Relaxed structures from a DFT study of a regular Si-O bond near the interface of amorphous La2O3 on amorphous SiO2

They can include metastable forms and reference structures, such as a clean host or a free molecule. Learned potentials proposed many of the starting structures, and made any amorphous part.

A reaction's end (HLa36O124Si35, net moment 1 μB), relaxed in r2SCAN:
196
Lattice="11 0 0 0 11 0 0 0 26.0342" pbc="T T T"
O 4.554 5.764 0.001
Si 1.352 3.884 0.076
La 4.897 10.446 0.056
O 5.724 8.092 0.265
O 0.935 8.193 0.349
La 1.329 0.854 0.479
O 7.406 10.822 0.57
O 9.97 0.42 0.818
La 8.703 2.977 0.765
O 2.725 3.34 0.83
O 0.111 3.282 0.926
La 10.313 6.442 0.913
O 3.013 10.44 1.085
La 2.796 7.012 1.385
O 6.089 3.246 1.54
O 8.757 4.976 2.17
La 7.238 8.963 2.436
O 5.383 10.544 2.424
O 0.876 6.083 2.599
O 9.519 8.315 2.593
O 8.602 2.023 2.836
La 6.45 5.284 2.811
O 1.282 0.887 2.939
O 4.09 5.718 2.913
La 10.037 0.013 3.292
La 2.728 3.798 3.313
La 6.359 1.501 3.44
O 2.676 8.28 3.394
La 3.148 10.604 3.474
O 6.376 7.471 4.007
O 4.051 2.157 4.077
La 9.669 3.885 4.17
La 0.2 7.576 4.242
O 7.873 10.294 4.317
O 6.959 3.983 4.562
O 1.007 3.606 4.853
O 10.099 1.641 5.041
La 3.987 7.136 4.956
O 0.27 9.841 5
O 3.575 4.896 5.572
O 10.027 5.752 5.593
O 6.234 1.338 5.804
La 1.226 1.466 5.782
O 3.006 10.634 5.946
La 7.373 8.528 6.037
O 1.801 7.355 6.131
La 5.309 3.446 6.196
La 8.438 0.979 6.463
La 1.431 5.08 6.743
O 5.218 8.165 6.83
La 1.313 9.438 7.124
O 8.698 3.05 7.585
O 7.342 10.276 7.622
La 4.855 10.616 7.609
O 1.499 2.735 7.722
La 8.771 5.554 7.721
O 8.793 7.871 7.733
O 10.535 0.17 7.792
O 6.244 4.946 8.016
O 4.982 2.036 8.316
O 10.875 5.133 8.544
O 2.762 10.221 8.686
O 2.877 5.358 8.787
La 4.831 6.766 8.971
La 10.536 2.692 9.168
La 9.207 9.742 9.158
La 6.989 2.965 9.291
La 3.147 3.015 9.405
O 5.127 9.118 9.779
O 8.758 1.369 10.067
O 8.562 4.569 10.104
La 0.968 6.04 10.381
O 10.863 8.339 10.4
O 1.081 3.656 10.742
O 3.051 7.185 10.873
La 3.064 10.104 10.888
O 2.732 1.35 11.041
O 6.056 6.527 11.1
H 3.593 7.844 11.442
O 8.478 9.825 11.427
O 6.534 2.624 11.617
O 4.119 3.893 11.612
La 6.341 8.791 11.707
La 8.007 5.319 12.116
La 8.386 1.097 12.258
O 5.245 10.858 12.275
Si 5.357 3.293 12.488
La 1.939 2.688 12.646
La 10.256 8.727 12.598
O 10.64 6.237 12.657
O 10.952 1.464 12.892
La 4.252 6.139 12.879
O 1.576 9.641 12.934
O 1.947 5.111 13.238
O 8.805 3.357 13.266
O 5.96 4.554 13.3
O 8.2 7.586 13.363
O 4.657 2.188 13.499
Si 4.893 0.572 13.655
Si 0.553 5.642 13.857
O 5.723 7.677 13.982
O 9.549 10.657 14.01
O 3.468 0.069 14.241
Si 10.635 0.787 14.343
Si 2.114 10.169 14.348
Si 7.19 7.732 14.632
O 6.18 0.382 14.658
Si 9.461 3.47 14.723
O 10.765 4.468 14.674
O 1.006 0.179 15.025
O 0.917 6.842 14.951
O 10.001 2.019 15.253
O 2.498 8.903 15.303
O 3.514 6.372 15.443
O 7.407 9.146 15.42
O 8.313 4.06 15.734
O 7.532 6.579 15.732
Si 2.214 7.388 15.748
Si 6.75 10.519 15.918
O 5.681 4.808 16.21
Si 7.292 5.136 16.39
Si 4.26 5.446 16.616
O 7.85 0.378 16.741
O 5.477 10.24 16.886
O 3.15 4.318 16.974
O 2.092 7.393 17.366
O 0.991 2.912 17.74
O 4.486 6.447 17.868
O 7.633 5.163 17.99
Si 8.321 1.151 18.069
O 9.93 1.341 18.136
O 7.595 2.592 18.201
Si 2.405 3.549 18.188
Si 3.338 7.466 18.418
Si 5.214 9.9 18.436
O 3.42 2.38 18.639
O 3.931 8.943 18.55
Si 10.786 2.56 18.773
Si 8.163 3.941 18.908
O 9.786 3.83 18.954
O 6.557 9.185 19.043
O 4.875 0.257 19.256
O 7.902 0.371 19.413
O 1.991 4.551 19.402
Si 3.791 1.315 19.794
O 2.865 6.962 19.852
Si 7.621 9.923 20.027
O 0.418 2.175 20.225
O 2.466 0.524 20.282
O 9.057 9.201 20.26
O 7.616 4.061 20.424
Si 2.534 5.548 20.55
O 4.416 2.182 21.017
Si 1.133 0.998 21.091
O 3.879 4.846 21.101
O 0.34 8.201 21.224
O 0.067 10.798 21.172
Si 10.272 9.409 21.338
O 6.818 10.11 21.411
O 1.509 5.93 21.756
Si 4.406 3.545 21.884
Si 7.459 3.811 22.004
Si 1.347 7.48 22.273
O 2.87 8.095 22.264
O 5.886 3.857 22.412
O 1.653 1.529 22.531
O 8.025 2.355 22.477
O 8.166 4.997 22.82
O 9.564 9.413 22.781
Si 6.31 10.078 22.909
O 4.757 9.684 23.132
O 3.487 3.345 23.205
Si 3.877 8.357 23.481
O 6.39 0.544 23.586
Si 2.458 2.184 23.781
O 4.916 7.177 23.829
O 0.829 7.759 23.775
O 7.181 9.017 23.759
Si 7.575 1.64 23.875
O 9.006 7.12 24.031
Si 8.765 8.695 23.961
Si 8.328 5.66 24.286
O 8.816 0.836 24.56
O 1.347 2.963 24.695
O 0.972 10.335 24.746
O 3.383 1.327 24.794
O 7.007 2.703 24.917
O 3.046 8.65 24.856
O 6.883 5.936 25.01
Si 1.338 8.819 24.965
O 9.24 4.875 25.31
Si 5.539 6.815 25.314
O 9.19 9.295 25.399
La 4.875 3.484 25.706
O 1.364 5.46 25.928
Si 8.844 10.826 25.881

A reaction's end (HLa36O124Si35, net moment 1 μB), relaxed in r2SCAN:
196
Lattice="11 0 0 0 11 0 0 0 26.0342" pbc="T T T"
Si 1.359 3.864 0.072
La 4.892 10.437 0.057
O 5.703 8.09 0.255
O 0.944 8.162 0.279
La 1.321 0.825 0.458
O 7.402 10.798 0.577
O 9.967 0.39 0.829
La 8.702 2.969 0.778
O 2.727 3.328 0.842
O 0.11 3.243 0.896
La 10.314 6.442 0.9
O 3.001 10.402 1.084
La 2.796 7.029 1.376
O 6.094 3.265 1.547
O 8.771 4.968 2.192
O 5.371 10.563 2.439
La 7.232 8.979 2.475
O 0.887 6.097 2.588
O 9.515 8.306 2.581
La 6.454 5.305 2.807
O 1.276 0.897 2.921
O 8.586 2.024 2.854
O 4.09 5.722 2.918
La 10.039 0.026 3.299
La 2.703 3.818 3.323
La 6.334 1.526 3.45
O 2.684 8.282 3.398
La 3.119 10.609 3.484
O 6.38 7.48 4.038
O 4.044 2.197 4.094
La 9.623 3.896 4.212
La 0.191 7.569 4.228
O 7.883 10.272 4.364
O 6.951 4.018 4.566
O 0.983 3.638 4.882
O 0.3 9.833 4.949
O 10.093 1.646 5.05
La 3.991 7.139 4.959
O 3.555 4.913 5.601
O 9.991 5.783 5.63
O 6.251 1.383 5.807
La 1.207 1.496 5.816
O 2.986 10.683 5.964
O 1.796 7.349 6.128
La 7.391 8.537 6.088
La 5.299 3.472 6.205
La 8.436 0.999 6.487
La 1.413 5.1 6.782
O 5.222 8.183 6.847
La 1.298 9.436 7.092
O 8.687 3.083 7.602
O 10.533 0.129 7.749
O 7.352 10.296 7.65
La 4.843 10.6 7.658
O 1.42 2.762 7.765
La 8.764 5.588 7.761
O 8.817 7.907 7.838
O 6.247 4.965 8.049
O 4.946 2.041 8.313
O 10.873 5.237 8.612
O 2.772 10.101 8.679
O 2.888 5.363 8.849
La 4.804 6.812 8.992
La 9.253 9.813 9.196
La 10.487 2.814 9.265
La 6.951 2.96 9.288
La 3.084 2.913 9.431
O 5.181 9.133 9.776
O 8.741 1.346 10.065
O 8.547 4.494 10.142
La 1.131 6.112 10.424
O 0.148 8.644 10.535
O 1.095 3.717 10.758
La 2.804 9.853 10.894
O 2.53 1.252 11.037
O 3.159 7.328 11.02
O 6.083 6.56 11.102
O 8.46 9.81 11.487
O 6.42 2.413 11.602
O 4.058 3.776 11.613
La 6.324 8.846 11.674
La 7.98 5.354 12.128
La 8.384 1.131 12.265
O 4.863 10.585 12.38
Si 5.297 3.158 12.491
La 1.884 2.663 12.643
O 10.595 6.292 12.576
La 4.187 6.082 12.671
La 10.296 8.772 12.683
O 10.761 1.599 12.794
O 1.925 5.215 13.123
O 1.616 9.718 13.137
O 5.925 4.445 13.23
O 8.719 3.429 13.291
O 8.139 7.554 13.405
O 4.552 2.042 13.482
Si 4.798 0.431 13.73
Si 0.543 5.733 13.774
O 5.624 7.742 14.002
O 9.693 10.677 14.092
Si 10.629 0.953 14.294
O 6.25 0.318 14.52
Si 2.048 10.351 14.544
O 10.828 4.495 14.557
Si 7.116 7.744 14.649
O 3.574 10.904 14.646
Si 9.478 3.571 14.694
O 1.15 0.7 14.839
O 0.822 6.983 14.825
H 4.682 6.842 15.071
O 9.955 2.116 15.237
O 4.058 6.078 15.232
O 7.438 9.146 15.421
O 1.819 9.281 15.74
O 8.481 4.244 15.774
O 7.289 6.591 15.79
Si 6.816 10.558 15.862
Si 1.111 7.885 16.171
O 5.862 4.489 16.435
Si 7.359 5.144 16.491
O 7.917 0.467 16.625
Si 4.431 5.221 16.575
O 3.209 4.193 16.85
O 5.569 10.333 16.865
O 2.128 7.207 17.249
O 1.04 2.85 17.697
O 4.537 6.304 17.777
Si 8.36 1.183 18.002
O 9.97 1.323 18.138
Si 2.462 3.493 18.109
O 7.793 5.246 18.063
O 7.689 2.649 18.161
Si 3.396 7.358 18.252
O 3.989 8.846 18.296
Si 5.234 9.858 18.366
O 3.455 2.327 18.617
Si 10.85 2.536 18.758
Si 8.273 3.964 18.925
O 9.889 3.829 18.955
O 6.553 9.144 19.029
O 4.835 0.154 19.251
O 7.856 0.36 19.288
O 2.064 4.552 19.279
O 2.973 6.941 19.743
Si 3.796 1.258 19.778
Si 7.619 9.934 19.973
O 0.477 2.172 20.214
O 9.068 9.238 20.215
O 2.468 0.481 20.278
O 7.714 4.032 20.435
Si 2.589 5.542 20.446
O 4.433 2.127 20.996
Si 1.153 0.984 21.092
O 3.885 4.793 21.053
O 0.362 8.222 21.155
O 0.055 10.815 21.178
Si 10.277 9.412 21.305
O 6.86 10.169 21.375
O 1.538 5.944 21.627
Si 4.424 3.504 21.846
Si 7.489 3.791 22.005
Si 1.376 7.479 22.185
O 2.901 8.085 22.193
O 5.907 3.832 22.355
O 1.68 1.508 22.53
O 8.047 2.339 22.496
O 9.575 9.368 22.749
O 8.166 4.983 22.837
Si 6.327 10.083 22.866
O 4.774 9.679 23.053
O 3.527 3.311 23.186
Si 3.894 8.36 23.421
O 6.398 0.53 23.587
O 0.859 7.743 23.694
O 7.187 9.004 23.707
Si 2.488 2.168 23.775
O 4.925 7.182 23.803
Si 7.575 1.631 23.888
Si 8.765 8.681 23.939
O 9.005 7.106 24.044
Si 8.315 5.652 24.298
O 8.816 0.836 24.581
O 1.383 2.958 24.683
O 0.959 10.317 24.711
O 3.398 1.308 24.799
O 3.053 8.669 24.788
O 6.995 2.692 24.924
Si 1.345 8.801 24.899
O 6.866 5.931 25.013
O 9.219 4.869 25.332
Si 5.522 6.818 25.297
O 9.182 9.288 25.375
La 4.87 3.488 25.716
O 1.359 5.442 25.934
Si 8.838 10.808 25.886
O 4.525 5.771 26.011

A reaction's end (HLa36O124Si35, net moment 1 μB), relaxed in r2SCAN:
196
Lattice="11 0 0 0 11 0 0 0 26.0342" pbc="T T T"
Si 1.35 3.889 0.072
La 4.894 10.442 0.057
O 5.715 8.088 0.26
O 0.929 8.194 0.329
La 1.328 0.855 0.469
O 7.399 10.83 0.564
O 9.961 0.432 0.8
La 8.701 2.981 0.759
O 2.722 3.347 0.828
O 0.105 3.292 0.919
La 10.311 6.441 0.889
O 3.007 10.432 1.083
La 2.796 7.03 1.376
O 6.09 3.266 1.529
O 8.768 4.981 2.167
O 5.378 10.554 2.428
La 7.243 8.979 2.456
O 0.888 6.095 2.578
O 9.517 8.304 2.569
O 8.591 2.035 2.835
La 6.456 5.313 2.786
O 1.284 0.909 2.922
O 4.096 5.73 2.914
La 10.042 0.03 3.276
La 2.721 3.819 3.312
La 6.342 1.532 3.421
O 2.701 8.286 3.388
La 3.136 10.609 3.476
O 6.394 7.485 4.02
O 4.043 2.178 4.078
La 9.643 3.903 4.188
La 0.199 7.571 4.212
O 7.902 10.273 4.349
O 6.954 4.029 4.543
O 0.997 3.644 4.857
O 0.308 9.842 4.925
O 10.106 1.65 5.023
La 4.012 7.144 4.954
O 3.584 4.912 5.588
O 10.01 5.779 5.614
O 6.289 1.399 5.764
La 1.232 1.485 5.768
O 3.009 10.664 5.962
O 1.814 7.345 6.093
La 7.42 8.53 6.065
La 5.33 3.472 6.193
La 8.45 0.995 6.454
La 1.443 5.101 6.755
O 5.263 8.171 6.845
La 1.31 9.422 7.069
O 8.729 3.087 7.574
O 7.383 10.29 7.638
O 10.592 0.193 7.733
O 1.514 2.759 7.706
La 4.862 10.56 7.665
La 8.81 5.595 7.763
O 8.892 7.919 7.779
O 6.271 4.947 8.045
O 5.017 2.014 8.299
O 10.917 5.206 8.593
O 2.791 9.995 8.658
O 2.908 5.378 8.839
La 4.841 6.782 9.022
La 10.57 2.76 9.161
La 9.311 9.81 9.158
La 7.016 2.958 9.272
La 3.163 2.923 9.388
O 5.173 9.124 9.777
O 8.858 1.35 10.044
O 8.566 4.534 10.132
La 1.171 6.056 10.432
O 0.147 8.565 10.496
O 1.136 3.651 10.727
O 2.629 1.216 10.943
La 2.852 9.811 10.875
O 6.137 6.568 11.095
O 3.197 7.269 11.1
O 8.509 9.812 11.41
O 4.16 3.812 11.53
O 6.516 2.412 11.582
La 6.375 8.851 11.658
La 8.041 5.35 12.127
La 8.505 1.131 12.241
Si 5.377 3.183 12.423
O 4.856 10.549 12.414
La 1.98 2.588 12.588
O 10.639 6.243 12.633
La 10.299 8.747 12.64
La 4.247 6.102 12.764
O 0 1.431 13.001
O 1.575 9.692 13.068
O 8.841 3.355 13.245
O 5.996 4.452 13.202
O 1.94 5.074 13.168
O 4.604 2.089 13.4
O 8.189 7.62 13.351
Si 4.755 0.48 13.703
Si 0.564 5.621 13.814
O 5.687 7.71 13.867
O 9.507 10.666 14.035
Si 10.605 0.766 14.441
O 3.368 0.181 14.496
Si 2.072 10.189 14.506
O 6.134 0.337 14.593
Si 7.136 7.75 14.587
Si 9.468 3.478 14.717
O 10.771 4.473 14.663
O 0.938 6.835 14.892
O 0.896 0.097 15.205
O 9.964 2.032 15.295
O 3.502 6.312 15.407
O 2.518 8.877 15.368
O 7.351 9.14 15.415
O 8.303 4.084 15.693
O 7.443 6.568 15.666
Si 2.22 7.342 15.735
Si 6.73 10.541 15.889
H 5.114 8.066 16.114
O 5.658 4.751 16.169
Si 7.256 5.129 16.352
Si 4.234 5.378 16.584
O 7.855 0.41 16.665
O 3.126 4.245 16.924
O 5.484 10.337 16.909
O 2.08 7.301 17.351
O 0.974 2.876 17.738
O 7.608 5.168 17.95
O 4.452 6.338 17.871
Si 8.295 1.155 18.025
O 9.902 1.33 18.143
O 7.575 2.598 18.165
Si 2.389 3.519 18.17
Si 3.335 7.408 18.39
Si 5.192 9.884 18.427
O 3.933 8.889 18.464
O 3.407 2.362 18.648
Si 10.759 2.555 18.768
O 9.766 3.836 18.913
Si 8.143 3.948 18.873
O 6.525 9.154 19.04
O 4.816 0.2 19.294
O 7.836 0.353 19.342
O 1.982 4.556 19.358
Si 3.754 1.291 19.805
O 2.87 6.957 19.845
Si 7.596 9.917 20
O 0.377 2.193 20.232
O 9.043 9.216 20.23
O 2.412 0.523 20.28
O 7.608 4.065 20.395
Si 2.513 5.54 20.525
O 4.388 2.153 21.027
Si 1.092 1.012 21.096
O 3.843 4.818 21.087
O 0.33 8.22 21.202
O 0.02 10.819 21.18
Si 10.248 9.415 21.322
O 6.82 10.122 21.396
O 1.482 5.935 21.724
Si 4.387 3.529 21.874
Si 7.446 3.816 21.977
Si 1.333 7.485 22.248
O 2.859 8.091 22.245
O 5.872 3.856 22.377
O 1.631 1.543 22.529
O 8.013 2.362 22.458
O 8.145 5.004 22.801
O 9.534 9.396 22.76
Si 6.295 10.089 22.89
O 4.742 9.69 23.097
O 3.486 3.339 23.209
Si 3.867 8.364 23.459
O 6.374 0.555 23.567
Si 2.448 2.183 23.78
O 4.908 7.188 23.816
O 0.815 7.764 23.752
O 7.158 9.029 23.752
Si 7.562 1.649 23.858
O 8.976 7.121 24.032
Si 8.739 8.697 23.953
Si 8.304 5.656 24.272
O 8.8 0.841 24.542
O 1.342 2.965 24.695
O 0.959 10.338 24.733
O 3.368 1.319 24.79
O 3.035 8.66 24.833
O 6.997 2.711 24.902
Si 1.327 8.822 24.944
O 6.857 5.923 24.997
O 9.221 4.873 25.294
Si 5.523 6.818 25.302
O 9.177 9.304 25.383
La 4.868 3.493 25.697
O 1.361 5.465 25.914
Si 8.833 10.835 25.866
O 4.53 5.771 26.02

A reaction's end (HLa36O124Si35, net moment 1 μB), relaxed in r2SCAN:
196
Lattice="11 0 0 0 11 0 0 0 26.0342" pbc="T T T"
O 4.569 5.738 0.027
Si 1.353 3.878 0.07
La 4.872 10.426 0.081
O 5.715 8.074 0.288
O 0.912 8.17 0.371
La 1.312 0.855 0.477
O 7.388 10.821 0.577
O 9.95 0.435 0.812
La 8.693 2.965 0.784
O 2.713 3.321 0.836
O 0.1 3.283 0.904
La 10.308 6.399 0.942
O 2.981 10.429 1.081
La 2.793 6.986 1.401
O 6.102 3.209 1.528
O 8.745 4.937 2.205
La 7.216 8.926 2.44
O 5.354 10.507 2.432
O 0.875 6.051 2.63
O 9.493 8.243 2.596
O 8.574 1.986 2.842
La 6.42 5.252 2.803
O 1.257 0.91 2.914
O 4.066 5.667 2.928
La 10.021 0 3.284
La 2.65 3.766 3.33
La 6.332 1.466 3.427
O 2.704 8.248 3.384
La 3.08 10.568 3.486
O 6.38 7.439 4.007
O 4.081 2.216 4.088
La 9.572 3.83 4.262
La 0.128 7.507 4.257
O 7.867 10.232 4.343
O 6.933 3.94 4.545
O 0.955 3.542 4.905
O 0.331 9.816 4.901
O 10.037 1.568 5.05
La 3.986 7.112 4.958
O 3.539 4.876 5.594
O 10.02 5.7 5.629
O 6.215 1.291 5.794
La 1.151 1.405 5.864
O 2.995 10.602 5.897
La 7.416 8.534 6.033
La 5.26 3.405 6.145
O 1.802 7.299 6.11
La 8.391 0.986 6.508
La 1.415 5.034 6.752
O 5.216 8.137 6.846
La 1.201 9.345 7.037
O 9.269 8.069 7.396
O 8.7 3.145 7.505
La 4.787 10.554 7.589
O 10.548 0.266 7.708
O 7.355 10.211 7.674
O 1.457 2.731 7.755
La 8.831 5.7 7.785
O 6.241 5.005 8.03
O 4.952 2.022 8.263
O 10.889 5.202 8.588
O 2.636 10.228 8.553
O 2.877 5.286 8.844
La 4.773 6.711 8.949
La 9.334 9.755 9.091
La 10.466 2.753 9.172
La 6.959 3.011 9.202
La 3.103 2.829 9.412
O 4.961 9.142 9.752
O 8.681 1.384 9.983
O 8.589 4.501 10.074
La 1.111 5.966 10.428
O 0.288 8.717 10.384
O 1.101 3.583 10.733
La 2.625 9.729 10.701
O 3.045 7.235 11.022
O 2.699 1.153 11.065
O 5.921 6.539 11.166
La 6.456 8.843 11.377
O 8.585 9.885 11.377
O 6.531 2.757 11.554
O 4.047 3.858 11.608
La 7.961 5.332 12.022
La 8.324 1.113 12.187
O 5.89 10.939 12.424
Si 5.334 3.325 12.466
La 10.263 8.748 12.541
La 1.949 2.55 12.611
La 4.11 6.125 12.683
O 10.593 6.282 12.671
O 10.878 1.434 12.79
O 1.562 9.534 12.978
O 8.791 3.387 13.233
O 1.881 5.077 13.17
O 5.872 4.599 13.296
O 8.009 7.641 13.307
O 4.681 2.144 13.433
Si 5.092 0.576 13.646
Si 0.527 5.65 13.836
O 3.685 10.831 14.002
O 5.589 7.9 14.106
O 9.692 10.56 14.084
Si 10.687 0.792 14.275
Si 2.213 10.172 14.281
Si 9.452 3.482 14.684
O 10.733 4.509 14.687
Si 7.195 7.827 14.66
H 4.971 8.307 14.73
O 1.212 0.36 14.845
O 6.163 0.559 14.889
O 0.953 6.852 14.922
O 10.026 2.024 15.183
O 2.562 8.936 15.313
O 3.547 6.418 15.423
O 7.4 9.223 15.435
O 8.299 4.084 15.701
O 7.434 6.616 15.705
Si 2.224 7.412 15.736
Si 6.743 10.575 16.024
O 5.669 4.802 16.222
Si 7.276 5.143 16.37
Si 4.249 5.455 16.602
O 7.847 0.335 16.907
O 5.445 10.152 16.905
O 3.117 4.348 16.952
O 2.096 7.421 17.353
O 0.995 2.895 17.747
O 4.473 6.457 17.858
O 7.652 5.191 17.961
Si 8.321 1.173 18.19
O 9.929 1.353 18.204
O 7.603 2.62 18.242
Si 2.403 3.557 18.176
Si 3.325 7.464 18.43
Si 5.21 9.889 18.478
O 3.445 2.407 18.615
O 3.934 8.929 18.623
Si 10.796 2.584 18.802
O 9.805 3.868 18.943
Si 8.182 3.986 18.91
O 6.588 9.224 19.049
O 4.875 0.273 19.246
O 1.978 4.547 19.395
O 7.899 0.43 19.554
Si 3.792 1.339 19.779
O 2.829 6.95 19.848
Si 7.623 9.941 20.079
O 2.457 0.556 20.251
O 0.418 2.21 20.258
O 9.065 9.222 20.276
O 7.648 4.12 20.426
Si 2.506 5.54 20.555
O 4.418 2.196 21.003
Si 1.138 1.013 21.096
O 3.856 4.848 21.102
O 0.344 8.215 21.244
O 0.073 10.812 21.179
Si 10.277 9.423 21.361
O 6.778 10.041 21.44
O 1.48 5.923 21.756
Si 4.409 3.555 21.881
Si 7.469 3.832 22.002
Si 1.337 7.471 22.292
O 2.868 8.068 22.286
O 5.892 3.885 22.381
O 1.679 1.52 22.532
O 8.018 2.364 22.462
O 8.175 5.005 22.833
O 9.553 9.423 22.794
Si 6.29 10.066 22.946
O 3.508 3.337 23.208
O 4.74 9.67 23.183
Si 3.866 8.332 23.513
O 6.376 0.555 23.566
Si 2.473 2.182 23.786
O 0.816 7.74 23.791
O 7.175 9.024 23.801
Si 7.565 1.647 23.863
O 4.911 7.157 23.851
O 9.006 7.125 24.037
Si 8.762 8.7 23.982
Si 8.333 5.664 24.3
O 8.794 0.829 24.551
O 1.358 2.969 24.682
O 3.388 1.323 24.8
O 0.966 10.311 24.753
O 7.004 2.716 24.899
O 3.029 8.612 24.884
O 6.892 5.94 25.025
Si 1.322 8.796 24.991
O 9.241 4.873 25.321
Si 5.54 6.798 25.336
O 9.189 9.301 25.415
La 4.868 3.457 25.721
O 1.374 5.455 25.934
Si 8.823 10.831 25.884

A reaction's end (HLa36O124Si35, net moment 1 μB), relaxed in r2SCAN:
196
Lattice="11 0 0 0 11 0 0 0 26.0342" pbc="T T T"
Si 1.362 3.868 0.076
La 4.894 10.443 0.052
O 5.708 8.094 0.26
O 0.95 8.162 0.26
La 1.321 0.825 0.444
O 7.403 10.8 0.572
O 9.967 0.4 0.825
La 8.701 2.969 0.781
O 2.729 3.333 0.846
O 0.113 3.243 0.896
La 10.315 6.447 0.896
O 2.999 10.4 1.073
La 2.796 7.042 1.375
O 6.099 3.273 1.548
O 8.772 4.975 2.194
O 5.367 10.58 2.431
La 7.23 8.99 2.474
O 0.888 6.111 2.587
O 9.512 8.314 2.573
La 6.451 5.318 2.801
O 1.276 0.904 2.906
O 8.582 2.032 2.858
O 4.088 5.731 2.92
La 10.038 0.04 3.298
La 2.691 3.833 3.323
O 2.684 8.295 3.396
La 6.329 1.536 3.452
La 3.11 10.62 3.478
O 6.374 7.493 4.038
O 4.045 2.224 4.099
La 9.609 3.906 4.217
La 0.182 7.58 4.222
O 7.877 10.284 4.362
O 6.947 4.032 4.563
O 0.971 3.651 4.884
O 0.301 9.844 4.936
La 3.983 7.149 4.957
O 10.09 1.654 5.052
O 3.536 4.926 5.601
O 9.983 5.801 5.628
O 6.245 1.396 5.812
La 1.2 1.517 5.828
O 2.978 10.711 5.957
O 1.786 7.364 6.121
La 7.375 8.559 6.087
La 5.282 3.485 6.193
La 8.434 1.014 6.493
La 1.393 5.122 6.78
O 5.204 8.206 6.848
La 1.289 9.451 7.082
O 8.676 3.106 7.593
O 7.335 10.315 7.648
O 10.517 0.117 7.739
La 4.832 10.63 7.651
O 1.391 2.788 7.776
La 8.744 5.607 7.75
O 8.793 7.923 7.84
O 6.229 4.987 8.047
O 4.915 2.067 8.302
O 10.852 5.271 8.61
O 2.76 10.119 8.671
O 2.87 5.402 8.845
La 4.788 6.849 8.986
La 9.235 9.824 9.2
La 10.462 2.859 9.287
La 6.928 2.98 9.271
La 3.064 2.953 9.431
O 5.175 9.175 9.782
O 8.714 1.363 10.052
O 8.531 4.5 10.136
La 1.112 6.165 10.413
O 0.117 8.659 10.545
O 1.073 3.768 10.76
La 2.791 9.895 10.889
O 2.5 1.296 11.032
O 3.149 7.375 11.009
O 6.069 6.596 11.094
O 8.432 9.829 11.496
O 6.376 2.429 11.581
O 4.023 3.809 11.616
La 6.298 8.875 11.685
La 7.957 5.384 12.117
La 8.344 1.159 12.248
O 4.834 10.611 12.4
Si 5.269 3.186 12.48
La 1.854 2.712 12.64
O 10.553 6.31 12.551
La 4.171 6.122 12.664
La 10.266 8.8 12.702
O 10.71 1.664 12.77
O 1.913 5.287 13.101
O 1.587 9.795 13.111
O 5.91 4.472 13.206
O 8.661 3.459 13.296
O 8.128 7.56 13.432
O 4.529 2.076 13.485
Si 4.767 0.466 13.745
Si 0.509 5.755 13.739
O 5.611 7.723 14.023
O 9.672 10.721 14.069
Si 10.591 1.009 14.266
O 6.215 0.351 14.541
O 10.842 4.469 14.483
Si 1.997 10.438 14.523
Si 9.463 3.599 14.673
Si 7.1 7.753 14.67
O 3.536 10.945 14.661
O 1.127 0.802 14.794
O 0.716 6.988 14.839
H 4.75 6.72 15.067
O 9.908 2.142 15.231
O 4.15 5.938 15.236
O 7.41 9.172 15.415
Si 1.962 7.775 15.581
O 1.636 9.37 15.705
O 8.538 4.324 15.777
O 7.259 6.621 15.837
Si 6.793 10.581 15.871
O 5.944 4.441 16.505
Si 7.406 5.174 16.529
O 7.9 0.482 16.633
Si 4.498 5.139 16.616
O 3.267 4.123 16.876
O 5.554 10.35 16.884
O 2.218 7.262 17.113
O 1.059 2.809 17.675
O 4.563 6.256 17.791
Si 8.366 1.192 18.005
O 9.978 1.308 18.127
Si 2.483 3.426 18.113
O 7.864 5.273 18.091
O 7.721 2.669 18.167
Si 3.419 7.332 18.211
O 4.042 8.804 18.314
Si 5.263 9.841 18.383
O 3.456 2.244 18.617
Si 10.875 2.508 18.746
Si 8.321 3.973 18.939
O 9.934 3.812 18.965
O 6.604 9.14 19.01
O 4.862 0.111 19.304
O 7.866 0.376 19.299
O 2.077 4.479 19.285
O 2.889 6.908 19.664
Si 3.813 1.217 19.808
Si 7.652 9.937 19.968
O 0.514 2.134 20.194
O 9.103 9.247 20.201
O 2.497 0.435 20.328
O 7.756 4.043 20.445
Si 2.576 5.517 20.419
O 4.436 2.136 20.997
O 3.897 4.813 21.036
Si 1.173 0.966 21.107
O 0.386 8.216 21.143
O 0.067 10.809 21.214
Si 10.298 9.401 21.307
O 6.888 10.143 21.372
O 1.536 5.923 21.608
Si 4.43 3.522 21.835
Si 7.502 3.799 22.009
Si 1.394 7.461 22.168
O 2.93 8.042 22.173
O 5.915 3.846 22.336
O 1.687 1.525 22.535
O 8.052 2.346 22.5
O 9.581 9.333 22.743
O 8.167 4.992 22.849
Si 6.341 10.072 22.858
O 4.788 9.664 23.028
O 3.533 3.333 23.177
Si 3.911 8.345 23.406
O 6.404 0.523 23.57
O 0.879 7.733 23.676
O 7.196 9 23.715
Si 2.5 2.188 23.772
O 4.945 7.176 23.805
Si 7.574 1.628 23.884
Si 8.773 8.674 23.947
O 9.011 7.101 24.082
Si 8.317 5.646 24.315
O 8.817 0.836 24.575
O 1.392 2.971 24.683
O 0.97 10.314 24.692
O 3.412 1.327 24.795
O 3.065 8.667 24.766
O 6.987 2.684 24.923
Si 1.357 8.797 24.88
O 6.87 5.922 25.037
O 9.225 4.856 25.338
Si 5.527 6.819 25.306
O 9.195 9.296 25.374
La 4.871 3.494 25.721
O 1.359 5.446 25.94
Si 8.841 10.812 25.883
O 4.523 5.778 26.017
